Relaxed structures: amorphous SiO2/HfO2 with an oxide layer of 75% Nb and 25% V

Each slab has the added oxide between SiO2 below and HfO2 above. Learned potentials melted, quenched and relaxed it. DFT then relaxed only its middle, for up to 12 steps.

A slab (Hf24Nb6O116Si24V2), relaxed in r2SCAN:
172
Lattice="10.5 0 0 0 10.5 0 0 0 30" pbc="T T F"
O 8.244 7.063 5.144
O 8.393 4.509 5.154
O 7.973 9.884 5.228
O 0.347 5.81 5.365
O 7.394 2.097 5.496
O 5.726 4.216 5.629
O 3.001 4.612 5.658
Si 9.213 5.822 5.68
O 9.852 1.128 5.832
Si 7.237 3.66 5.933
Si 8.248 0.815 6.005
Si 8.273 8.459 5.985
O 0.649 3.451 6.075
Si 1.443 4.853 6.168
O 4.195 2.248 6.265
Si 4.308 3.884 6.352
O 9.821 8.393 6.422
Si 0.405 1.994 6.712
O 1.873 1.411 6.963
O 1.326 9.439 7.232
O 9.158 5.789 7.307
Si 3.43 1.327 7.353
O 7.431 8.527 7.401
O 7.485 3.846 7.545
O 3.8 10.243 7.457
O 7.784 0.582 7.558
O 1.698 5.361 7.699
Si 0.031 8.687 7.825
O 4.382 4.26 7.956
O 3.086 7.684 8.019
O 10.147 2.132 8.108
Si 2.68 9.255 8.08
Si 8.338 4.94 8.403
Si 7.905 9.722 8.439
Si 1.965 6.646 8.638
O 0.535 7.417 8.695
O 3.798 1.893 8.825
O 9.495 9.501 8.769
O 7.447 6.037 9.203
Si 4.482 3.315 9.277
O 9.161 4.122 9.519
Si 10.127 2.824 9.55
O 2.364 9.813 9.598
O 1.102 3.42 9.798
O 7.031 9.772 9.763
O 5.906 3.296 10.072
O 2.046 5.953 10.144
O 3.62 4.036 10.386
O 9.59 1.718 10.608
Si 2.091 4.382 10.65
O 4.603 9.613 10.748
Si 7.453 6.486 10.758
Si 6.125 9.208 10.976
Si 3.122 10.203 10.998
O 8.864 7.195 11.129
O 6.298 7.596 11.062
O 3.168 1.284 11.427
O 9.992 9.672 11.398
Si 6.385 3.719 11.584
O 7.228 5.114 11.586
Si 9.995 0.74 11.838
O 7.221 2.415 12.082
Si 9.665 8.218 12.083
O 1.927 3.745 12.15
O 2.413 9.401 12.196
O 6.61 9.985 12.32
O 0.86 1.314 12.4
Si 2.229 2.15 12.498
O 0.592 7.54 12.483
O 5.323 3.99 12.815
O 9.056 0.734 13.177
Si 1.671 8.47 13.273
Nb 7.029 0.996 13.361
O 8.824 8.501 13.45
O 5.408 1.547 14.047
O 2.77 2.057 13.983
O 2.814 7.596 14.038
O 0.744 9.343 14.326
O 4.024 9.938 14.551
Nb 5.802 3.748 14.665
O 7.445 2.8 14.818
Nb 9.434 9.746 14.869
O 5.697 7.88 15.042
O 7.578 0.213 15.081
V 4.033 8.374 15.101
O 6.42 5.354 15.305
Hf 3.828 1.293 15.457
O 4.493 3.208 15.823
O 9.924 0.859 15.98
Hf 7.322 7.063 15.962
O 8.82 8.515 16.07
O 2.101 0.717 16.283
O 8.98 5.698 16.332
Hf 8.024 1.814 16.529
O 3.377 8.418 16.642
O 1.188 3.635 16.827
O 9.398 3.139 17.018
Nb 0.732 1.87 17.182
V 10.19 4.885 17.194
O 4.61 0.161 17.317
O 0.852 6.178 17.479
O 6.551 2.662 17.615
O 6.501 7.446 17.649
O 7.901 0.202 17.851
O 0.651 9.857 17.946
Hf 2.623 9.899 18.023
O 2.218 1.539 18.508
Hf 6.078 9.986 18.591
O 10.264 1.585 18.887
O 9.806 4.996 18.896
O 2.277 7.86 19.016
O 4.892 4.611 19.066
Hf 9.509 10.061 19.051
Hf 5.572 6.525 19.232
Nb 0.829 6.614 19.429
O 9.876 8.027 19.393
Nb 6.042 2.849 19.453
O 4.883 8.57 19.48
O 5.716 1.025 19.73
O 1.886 5.194 19.913
O 7.675 9.255 19.922
O 7.281 6.077 19.985
O 7.732 3.076 20.071
O 2.65 10.173 20.218
Hf 1.405 1.443 20.331
Hf 9.231 4.187 20.712
Hf 3.559 4.464 20.8
Hf 8.362 7.568 20.767
Hf 3.172 8.295 20.82
O 10.386 10.472 20.924
O 2.612 2.786 20.96
O 4.408 6.53 20.958
O 5.184 3.245 21.174
O 9.887 6.136 21.154
O 0.06 2.902 21.272
O 1.514 7.395 21.425
O 6.997 7.451 22.302
O 9.329 8.384 22.477
O 8.805 4.291 22.673
O 3.703 4.781 22.82
O 6.334 1.399 22.929
O 6.231 4.846 22.939
O 3.771 8.251 22.945
Hf 10.128 10.311 22.895
O 3.721 1.401 22.98
O 9.041 1.504 22.958
Hf 0.28 6.87 23.146
O 0.949 4.873 23.163
Hf 5.211 3.127 23.316
Hf 5.317 6.661 23.346
Hf 10.379 3.072 23.423
O 1.021 1.215 23.488
O 1.043 8.818 23.693
Hf 5.118 10.34 23.659
Hf 7.892 8.082 24.017
O 5.916 8.609 24.148
Hf 7.803 4.774 24.341
O 9.196 6.507 24.354
Hf 7.671 1.461 24.494
Hf 2.497 4.876 24.465
O 8.631 9.982 24.456
Hf 2.596 1.597 24.627
Hf 2.737 8.223 24.603
O 6.565 3.213 24.824
O 6.766 6.448 24.843
O 3.844 3.197 24.856
O 3.922 6.489 24.865
O 1.467 6.632 24.907
O 9.04 3.131 24.976
O 1.366 3.206 25.028
O 3.298 10.178 25.051
O 6.055 0.518 25.234

A slab (Hf24Nb6O116Si24V2), relaxed in r2SCAN:
172
Lattice="10.5 0 0 0 10.5 0 0 0 30" pbc="T T F"
O 4.413 2.258 5.291
O 3.94 5.146 5.341
O 2.058 3.404 5.48
O 4.41 7.723 5.595
O 5.436 10.142 5.682
O 2.868 0.084 5.752
Si 3.628 3.621 5.825
O 1.858 6.798 5.75
O 9.622 7.086 5.799
Si 4.308 0.776 6.04
O 0.536 1.276 5.989
O 7.02 7.79 5.957
Si 3.434 6.524 6.077
Si 5.616 8.594 6.246
O 0.703 9.109 6.17
O 10.113 3.799 6.321
Si 0.883 2.815 6.409
O 7.891 5.193 6.43
Si 0.564 7.515 6.427
Si 1.424 10.497 6.488
Si 8.194 6.815 6.551
O 8.135 2.381 7.142
Si 8.693 3.921 7.094
O 3.928 3.719 7.414
O 4.317 1.161 7.631
O 3.536 6.479 7.687
O 1.507 2.741 7.925
O 5.439 8.671 7.863
O 0.491 7.145 8.023
O 1.609 0.13 8.11
O 8.406 7.182 8.131
O 6.822 0.281 8.159
Si 7.302 1.797 8.426
Si 4.563 2.6 8.368
O 6.127 2.892 8.466
O 8.848 4.271 8.655
Si 1.221 1.483 8.912
Si 6.03 9.64 9.013
Si 9.74 7.282 9.07
Si 3.898 6.653 9.233
O 10.182 1.373 9.366
O 5.493 6.427 9.575
O 3.35 8.107 9.716
O 7.832 1.824 9.949
O 4.11 2.812 9.875
O 7.095 9.094 10.045
O 4.848 10.125 10.039
O 9.794 6.026 10.139
O 9.511 8.464 10.135
Si 8.911 4.678 10.186
O 3.102 5.623 10.197
O 1.929 1.688 10.367
Si 9.292 1.929 10.605
O 7.367 4.742 10.659
Si 6.295 5.925 10.921
Si 4.005 9.014 10.878
O 9.649 3.472 10.98
Si 8.124 8.404 11.042
Si 3.135 2.481 11.086
O 7.351 7.047 11.47
Si 3.487 5.287 11.737
O 2.818 3.821 11.943
O 5.127 5.299 11.893
O 4.791 8.019 11.928
O 9.342 1.084 11.955
O 2.978 9.614 11.986
O 3.853 1.538 12.184
O 8.498 9.135 12.408
O 2.888 6.362 12.821
Si 8.841 0.053 13.088
Nb 3.427 0.361 13.572
Nb 3.659 7.957 13.574
O 7.531 0.484 13.912
O 4.935 9.676 13.901
O 10.116 10.412 14.081
O 2.43 9.26 14.328
O 2.048 1.487 14.412
O 4.515 1.372 14.937
O 4.313 7.282 15.148
Hf 6.197 0.13 15.3
O 2.108 4.03 15.319
O 7.618 4.672 15.43
O 8.848 7.255 15.445
Nb 0.731 0.37 15.536
O 4.845 3.799 15.547
O 1.023 6.509 15.622
Nb 3.225 2.604 15.894
V 6.446 3.612 16.091
O 6.78 1.977 16.151
V 10.276 7.597 16.257
O 10.415 1.607 16.372
Si 1.651 5.2 16.367
O 0.266 9.219 16.498
O 2.637 0.7 16.659
O 7.417 9.743 16.678
O 4.962 9.606 16.833
Hf 7.946 6.049 16.953
O 6.425 7.123 17.127
O 3.01 5.721 17.153
Hf 4.418 7.426 17.206
O 0.572 4.538 17.394
O 3.245 3.112 17.634
O 6.575 4.344 17.683
O 9.767 6.938 17.721
O 2.734 8.48 17.762
Nb 3.274 10.194 18.168
Nb 6.616 9.728 18.349
O 4.881 0.656 18.922
O 7.666 0.688 18.89
O 4.72 6.082 19.015
O 1.818 0.422 19.108
Hf 3.062 4.746 19.069
O 8.321 5.529 19.113
O 4.984 8.612 19.053
Hf 10.4 4.654 19.307
O 1.457 6.079 19.258
O 7.543 8.451 19.436
Hf 6.344 4.703 19.667
O 9.752 2.833 19.811
O 4.575 3.647 19.946
O 1.638 3.581 19.969
Hf 8.348 1.554 20.536
Hf 1.255 1.676 20.546
O 6.927 3.054 20.537
Hf 5.005 1.769 20.632
Hf 8.556 7.188 20.579
O 10.138 8.323 20.553
Hf 1.357 7.405 20.722
Hf 4.579 7.392 20.667
O 2.97 8.533 20.731
O 10.107 5.774 21.083
O 3.189 5.93 21.105
O 6.548 6.178 21.068
O 6.552 0.568 21.201
O 10.105 0.663 21.157
O 3.156 1.12 21.164
O 1.362 1.887 22.764
O 4.863 1.885 22.761
O 8.364 1.884 22.762
O 1.362 7.137 22.771
O 4.862 7.135 22.766
O 8.367 7.134 22.769
O 1.365 4.611 22.964
O 4.863 4.611 22.962
O 8.366 4.609 22.961
O 1.365 9.86 22.961
O 4.865 9.859 22.958
O 8.368 9.858 22.961
Hf 3.115 0.474 23.246
Hf 6.617 0.472 23.246
Hf 10.116 0.474 23.248
Hf 3.114 5.725 23.254
Hf 6.616 5.723 23.252
Hf 10.115 5.725 23.255
Hf 1.364 3.137 24.35
Hf 4.864 3.135 24.347
Hf 8.365 3.135 24.348
Hf 1.365 8.39 24.354
Hf 4.865 8.388 24.35
Hf 8.367 8.387 24.352
O 3.117 1.843 24.717
O 6.615 1.843 24.715
O 10.112 1.842 24.72
O 3.12 7.094 24.726
O 6.612 7.095 24.721
O 10.113 7.092 24.73
O 3.113 4.284 24.777
O 6.615 4.284 24.775
O 10.115 4.283 24.777
O 3.114 9.536 24.774
O 6.616 9.536 24.773
O 10.117 9.534 24.777

A slab (Hf24Nb6O116Si24V2), relaxed in r2SCAN:
172
Lattice="10.5 0 0 0 10.5 0 0 0 30" pbc="T T F"
O 0.461 9.756 5.232
O 0.655 1.933 5.337
O 9.621 7.134 5.427
O 3.019 0.403 5.665
O 9.746 4.379 5.731
Si 1.363 0.512 5.841
Si 9.87 8.713 5.925
O 8.379 9.39 5.915
Si 10.28 2.947 6.322
O 5.738 10.232 6.344
Si 9.252 5.818 6.375
Si 4.124 10.233 6.722
O 7.651 5.815 6.78
O 3.642 8.702 6.783
O 8.962 2.128 6.86
O 4.944 6.432 6.858
Si 7.14 9.61 6.972
O 2.16 6.698 7.321
O 0.056 8.493 7.378
O 1.25 0.537 7.457
Si 3.674 7.267 7.493
O 0.745 3.134 7.637
Si 6.43 6.566 7.573
O 6.796 8.162 7.636
O 10.139 5.967 7.731
Si 0.728 7.141 7.974
O 7.773 0.113 8.086
O 4.055 0.388 8.215
Si 8.644 1.46 8.312
Si 0.999 1.764 8.494
O 7.601 2.533 8.991
O 6.143 5.999 9.094
O 3.961 7.389 9.088
O 10.041 1.376 9.164
O 2.296 1.865 9.478
Si 3.786 1.159 9.561
O 0.728 7.344 9.577
O 5.003 2.208 9.794
Si 5.007 6.639 10.114
Si 6.574 2.42 10.218
O 3.888 10.451 10.611
O 4.369 5.399 10.986
O 7.178 1.295 11.177
O 6.439 3.758 11.155
Si 0.832 7.513 11.177
O 5.538 7.745 11.175
O 2.099 8.509 11.329
Si 2.953 9.794 11.742
O 1.005 6.016 11.794
O 0.936 3.299 11.943
O 10.105 8.228 11.982
O 2 0.581 12.094
O 3.418 2.794 12.114
Nb 4.883 3.967 12.19
Si 1.948 2.159 12.536
Si 5.514 8.597 12.581
O 6.555 9.8 12.631
Si 0.865 4.73 12.765
O 4.005 9.209 12.835
O 9.208 0.105 12.892
Nb 7.55 0.978 13.027
Si 9.928 9.18 13.303
O 5.718 2.303 13.371
O 8.326 2.741 13.433
O 7.54 5.432 13.55
O 2.196 4.772 13.728
O 10.028 4.755 13.652
O 5.051 5.07 13.688
O 5.869 7.561 13.792
O 0.87 9.539 13.929
O 1.634 2.007 14.103
Si 8.546 4.224 14.072
Si 6.234 6.07 14.279
O 8.929 8.551 14.428
O 6.979 0.556 14.899
Hf 1.966 0.247 15.044
O 3.958 0.324 15.11
Nb 5.243 1.66 15.124
O 3.84 3.067 15.167
Si 2.757 4.255 15.156
O 8.237 4.211 15.654
O 3.491 5.531 15.893
O 6.36 6.125 15.914
O 1.428 3.949 16.087
Hf 8.103 9.216 16.079
O 1.673 9.342 16.473
O 1.333 1.41 16.732
O 5.825 2.183 16.801
O 9.979 5.688 16.755
O 6.136 9.22 16.893
O 9.469 10.243 16.912
Si 0.733 2.869 17.111
Hf 7.859 5.489 17.132
O 8.435 7.645 17.318
O 9.68 2.727 17.424
Nb 4.008 5.938 17.665
O 2.067 6.493 17.708
O 5.032 4.474 17.896
V 0.694 5.519 17.854
Nb 0.754 10.127 17.852
O 4.544 7.646 18.347
O 1.099 3.865 18.468
V 5.534 9.27 18.455
O 4.949 0.371 18.608
O 7.482 3.886 18.595
Hf 5.771 2.622 18.726
O 2.307 0.015 18.84
O 7.385 6.339 19.125
O 0.153 8.796 19.119
O 7.334 1.381 19.225
O 10.355 6.184 19.222
O 10.428 0.919 19.316
Hf 9.036 2.424 19.334
O 7.098 9.165 19.297
Hf 8.814 7.854 19.482
O 3.737 2.524 19.614
O 3.541 5.512 19.674
O 4.749 9.127 20.336
Hf 3.533 0.299 20.414
O 5.663 3.873 20.6
O 9.102 4.049 20.605
Hf 7.21 5.183 20.681
Hf 3.645 7.499 20.701
Nb 3.635 3.916 20.801
Hf 7.293 0.117 20.855
O 2.273 9.157 20.924
O 8.97 9.332 20.917
Hf 0.459 10.132 20.882
Hf 0.249 5.217 20.993
O 1.832 3.989 21.139
O 5.453 1.051 21.225
O 8.916 6.547 21.224
O 1.863 1.144 21.294
O 8.82 1.366 21.255
O 5.432 6.545 21.253
O 1.802 6.604 21.272
O 3.676 2.895 22.849
O 7.178 2.896 22.85
O 0.182 8.147 22.846
O 3.68 8.145 22.847
O 7.182 8.147 22.846
O 0.179 2.894 22.852
O 0.179 0.367 23.046
O 3.679 0.368 23.042
O 7.181 0.37 23.044
O 0.176 5.618 23.046
O 3.68 5.619 23.045
O 7.177 5.618 23.044
Hf 1.928 1.482 23.334
Hf 5.43 1.483 23.331
Hf 8.93 1.484 23.335
Hf 1.928 6.732 23.33
Hf 5.429 6.734 23.331
Hf 8.927 6.732 23.332
Hf 0.178 4.146 24.436
Hf 3.678 4.146 24.434
Hf 7.176 4.146 24.434
Hf 0.179 9.394 24.433
Hf 3.679 9.396 24.432
Hf 7.18 9.397 24.432
O 5.428 2.85 24.804
O 1.929 2.85 24.807
O 8.93 2.851 24.807
O 1.928 8.101 24.801
O 5.431 8.102 24.802
O 8.929 8.101 24.803
O 1.929 0.041 24.86
O 5.428 0.042 24.856
O 8.928 0.043 24.861
O 1.928 5.292 24.857
O 5.428 5.292 24.859
O 8.925 5.292 24.86

A slab (Hf24Nb6O116Si24V2), relaxed in r2SCAN:
172
Lattice="10.5 0 0 0 10.5 0 0 0 30" pbc="T T F"
O 3.448 8.718 5.241
O 0.634 7.739 5.396
O 6.03 9.548 5.371
O 8.596 8.468 5.729
O 4.009 0.845 5.837
O 7.993 0.663 6.002
Si 2.166 7.961 5.967
Si 4.506 9.771 5.952
O 9.42 3.087 6.121
Si 7.485 9.611 6.144
O 9.349 5.873 6.212
O 2.666 6.396 6.193
O 3.148 3.468 6.304
Si 9.773 7.464 6.285
O 10.472 0.589 6.387
Si 9.185 1.55 6.68
Si 3.411 1.947 6.9
Si 9.834 4.478 6.926
Si 2.521 4.906 6.901
O 0.948 4.583 7.075
O 1.863 9.152 7.081
Si 1.078 0.036 7.442
O 4.611 9.432 7.55
O 2.069 1.305 7.558
O 7.209 9.273 7.706
O 10.144 7.732 7.862
O 4.399 2.02 8.197
O 8.902 1.745 8.28
O 3.348 5.159 8.258
O 9.188 4.302 8.415
Si 5.838 8.989 8.504
O 0.243 10.16 8.782
O 5.655 7.423 8.893
Si 10.164 8.663 9.2
Si 9.099 2.971 9.351
Si 4.035 2.058 9.783
Si 3.397 4.99 9.877
O 8.7 8.605 9.92
O 6.29 9.778 9.857
O 2.563 1.493 10.23
O 10.473 3.085 10.257
O 4.105 3.596 10.253
O 7.15 5.769 10.325
Si 5.842 6.728 10.338
O 0.77 8.08 10.251
O 7.825 2.86 10.365
O 1.867 5.019 10.401
O 4.384 6.066 10.616
O 5.078 1.22 10.682
O 9.746 5.461 10.849
Si 7.378 9.034 10.814
Si 0.495 4.44 11.047
O 6.348 7.872 11.384
Si 8.285 5.694 11.505
Si 2.27 0.936 11.733
Si 1.238 8.529 11.729
O 2.213 9.819 11.672
Si 7.616 2.929 11.99
O 8.04 9.849 12.034
Si 5.09 1.253 12.307
O 0.852 1.384 12.313
O 7.73 4.473 12.432
O 2.203 7.417 12.465
O 8.888 2.215 12.629
O 6.218 2.383 12.599
O 8.452 6.856 12.59
O 3.504 1.485 12.673
O 0.765 4.31 12.652
O 10.429 8.732 12.653
Si 9.051 9.392 13.234
O 5.526 10.428 13.153
Si 10.149 1.577 13.369
O 9.596 0.211 13.981
Nb 2.564 7.341 14.316
O 8.206 8.618 14.382
O 0.186 2.476 14.585
Nb 0.388 4.361 14.581
Hf 8.127 6.531 14.567
O 4.427 8.12 14.554
O 9.17 4.833 14.847
O 0.992 6.386 14.758
V 5.147 9.721 14.757
O 6.291 5.977 14.884
O 2.04 8.889 15.224
O 4.063 0.144 15.429
O 3.336 5.847 15.355
O 10.043 9.136 15.972
O 6.431 9.651 15.989
O 1.213 4.234 16.25
Nb 5.1 6.031 16.326
O 8.542 7.176 16.424
Nb 8.111 9.048 16.668
V 1.017 9.149 16.657
O 5.135 4.438 17.174
Hf 1.914 5.807 17.209
O 8.737 0.162 17.394
O 1.076 0.1 17.491
O 3.607 7.026 17.48
O 5.984 7.258 17.474
O 0.933 7.604 17.563
O 2.865 4.872 18.645
O 8.239 8.494 18.587
Hf 9.988 0.667 18.925
O 3.377 2.088 18.938
O 8.641 2.49 18.887
O 0.509 5.528 18.915
O 3.344 9.295 18.911
O 5.872 2.088 19.002
O 0.569 2.443 19.03
O 8.527 5.487 19.024
Nb 4.71 7.686 18.986
O 5.814 9.322 19.003
Hf 4.614 3.798 19.176
Hf 9.825 7.306 19.272
Hf 4.544 0.466 19.42
O 5.342 5.763 19.427
O 0.142 9.198 19.395
Nb 9.713 3.936 19.528
O 8.439 0.357 20.306
O 3.179 7.276 20.288
Hf 7.27 2.115 20.444
Hf 7.332 9.13 20.423
Hf 1.91 9.176 20.441
Hf 2.044 2.186 20.479
Hf 2.084 5.557 20.468
Hf 7.098 5.73 20.498
O 3.267 3.893 20.844
O 8.461 7.394 20.794
O 3.174 0.402 20.855
O 0.702 0.55 20.859
O 6.01 3.862 20.854
O 0.716 7.289 20.893
O 5.92 7.574 20.859
O 5.954 0.432 20.965
O 8.522 3.888 20.965
O 0.644 3.971 20.953
O 1.831 2.182 22.59
O 7.081 2.171 22.591
O 1.834 5.67 22.585
O 7.083 5.674 22.588
O 1.833 9.173 22.59
O 7.084 9.168 22.591
O 4.556 2.171 22.784
O 9.804 2.176 22.782
O 4.558 5.671 22.781
O 9.807 5.674 22.778
O 4.558 9.17 22.782
O 9.809 9.176 22.784
Hf 0.422 0.427 23.074
Hf 5.672 0.42 23.075
Hf 0.425 3.925 23.072
Hf 5.673 3.922 23.074
Hf 0.425 7.422 23.069
Hf 5.676 7.42 23.075
Hf 3.088 2.173 24.173
Hf 8.338 2.173 24.174
Hf 3.089 5.67 24.17
Hf 8.341 5.671 24.172
Hf 3.089 9.17 24.172
Hf 8.339 9.171 24.173
O 1.795 0.428 24.544
O 7.045 0.422 24.544
O 1.796 3.928 24.547
O 7.048 3.925 24.544
O 1.797 7.422 24.541
O 7.048 7.423 24.548
O 4.235 0.419 24.597
O 9.486 0.424 24.6
O 4.238 3.921 24.598
O 9.489 3.923 24.597
O 4.238 7.42 24.598
O 9.489 7.421 24.594

A slab (Hf24Nb6O116Si24V2), relaxed in r2SCAN:
172
Lattice="10.5 0 0 0 10.5 0 0 0 30" pbc="T T F"
O 6.463 9.793 5.329
O 0.962 0.732 5.383
O 8.982 10.395 5.39
O 3.79 0.089 5.611
O 9.45 2.54 5.631
O 8.366 7.775 5.567
O 7.145 3.904 5.71
O 9.337 5.275 5.94
Si 7.912 9.303 5.908
Si 9.97 1.032 5.99
O 4.889 5.607 6.013
O 4.597 8.189 6.057
Si 2.286 0.317 6.247
Si 5.062 9.721 6.167
O 4.737 3.018 6.253
Si 8.681 3.822 6.278
Si 5.747 4.28 6.445
Si 9.066 6.73 6.622
Si 4.341 6.861 6.918
O 0.046 7.358 6.952
O 1.889 9.407 6.958
O 2.49 1.681 7.12
O 2.732 6.909 7.263
Si 3.699 2.698 7.443
Si 1.471 7.931 7.516
O 7.829 9.237 7.542
O 9.979 0.842 7.606
O 5.452 10.163 7.706
O 8.748 3.639 7.898
O 8.011 6.479 7.881
O 3.157 4.156 7.983
O 6.177 4.528 7.996
O 5.326 6.929 8.228
O 0.675 4.201 8.622
Si 6.609 5.971 8.602
Si 6.807 9.943 8.596
O 4.516 2.015 8.662
O 7.65 0.814 8.948
Si 9.284 0.825 9.068
O 1.142 8.106 9.113
Si 9.732 3.684 9.164
Si 2.151 4.106 9.248
O 9.765 2.194 9.809
O 9.81 9.959 9.769
O 2.43 2.694 10.016
O 6.598 9.206 10.012
Si 10.47 8.539 10.145
Si 3.871 1.931 10.178
O 6.98 6.064 10.154
O 9.242 4.742 10.271
O 2.398 5.272 10.344
O 9.302 7.416 10.293
O 3.654 0.411 10.669
Si 8.497 6.093 10.751
O 4.703 2.692 11.364
O 0.589 8.686 11.638
O 8.271 0.629 11.78
Nb 7.101 9.888 11.776
Si 2.157 5.023 11.932
O 3.154 8.335 11.876
O 0.982 3.907 12.109
O 6.169 4.566 12.399
O 8.356 6.011 12.358
Nb 3.744 10.048 12.422
O 5.559 0.206 12.464
Si 1.711 7.935 12.542
O 1.538 6.351 12.591
Si 4.847 3.68 12.655
O 3.511 4.606 12.679
O 7.588 8.574 13.063
O 2.42 0.511 13.187
O 8.509 3.587 13.218
Si 7.525 4.892 13.2
O 10.467 1.361 13.295
Nb 10.322 3.176 13.4
O 1.579 8.589 14.005
O 5.051 3.047 14.13
O 4.339 9.197 14.193
Nb 0.748 10.336 14.228
O 9.562 9.516 14.471
Si 8.034 9.024 14.58
O 7.216 5.33 14.706
O 0.448 3.867 14.93
O 7.009 10.245 14.934
Nb 5.21 10.151 15.51
O 4.149 1.188 15.584
Si 4.539 2.785 15.676
O 7.809 7.86 15.66
O 1.087 0.618 15.775
O 3.24 3.7 15.939
O 8.831 1.191 16.137
V 7.32 6.237 16.232
Hf 1.512 4.073 16.77
O 5.586 2.832 16.904
V 10.068 0.902 17.068
O 5.842 6.157 17.073
O 5.246 9.402 17.121
O 8.435 5.623 17.193
O 0.349 2.58 17.334
O 0.87 5.855 17.39
O 10.259 9.73 17.378
O 2.127 3.818 18.711
O 6.787 0.772 18.868
O 9.522 1.078 18.933
Hf 5.529 2.44 18.906
O 4.259 0.848 18.954
O 9.58 7.755 19.029
O 1.533 7.937 19.002
O 4.254 7.864 19.037
O 6.806 7.964 18.974
O 1.508 0.809 19.092
O 4.763 4.396 19.077
Nb 0.354 6.305 19.131
Hf 5.533 6.31 19.11
O 9.975 4.443 19.226
Hf 5.589 9.619 19.234
Hf 0.402 9.584 19.342
Hf 0.52 2.601 19.455
O 7.19 2.896 20.09
O 7.137 5.923 20.34
Hf 8.138 0.92 20.415
Hf 3.206 4.27 20.448
O 1.811 5.948 20.4
Hf 2.981 0.83 20.536
Hf 2.94 7.833 20.525
Hf 8.166 7.876 20.481
Hf 8.457 4.407 20.564
O 1.856 9.576 20.849
O 7.079 9.666 20.754
O 1.899 2.631 20.915
O 4.438 2.561 20.885
O 4.367 9.611 20.942
O 9.567 9.659 20.878
O 9.585 2.577 21.008
O 4.321 6.124 20.953
O 9.621 6.203 20.989
O 3.21 0.867 22.626
O 8.463 0.873 22.612
O 3.211 4.357 22.633
O 8.463 4.369 22.612
O 3.213 7.855 22.626
O 8.465 7.867 22.61
O 0.488 0.869 22.822
O 5.734 0.869 22.81
O 0.489 4.367 22.825
O 5.736 4.367 22.815
O 0.491 7.87 22.817
O 5.737 7.865 22.806
Hf 4.616 2.617 23.112
Hf 9.873 2.619 23.104
Hf 4.619 6.115 23.111
Hf 9.874 6.119 23.1
Hf 4.62 9.615 23.103
Hf 9.875 9.619 23.101
Hf 1.956 0.865 24.213
Hf 7.204 0.869 24.195
Hf 1.954 4.364 24.217
Hf 7.208 4.369 24.197
Hf 1.956 7.864 24.211
Hf 7.207 7.868 24.192
O 0.804 2.616 24.641
O 3.247 2.609 24.59
O 6.055 2.619 24.631
O 8.494 2.623 24.569
O 0.803 6.119 24.637
O 3.246 6.114 24.585
O 6.056 6.122 24.631
O 8.495 6.123 24.564
O 0.805 9.617 24.638
O 3.247 9.61 24.574
O 6.056 9.619 24.625
O 8.495 9.62 24.562
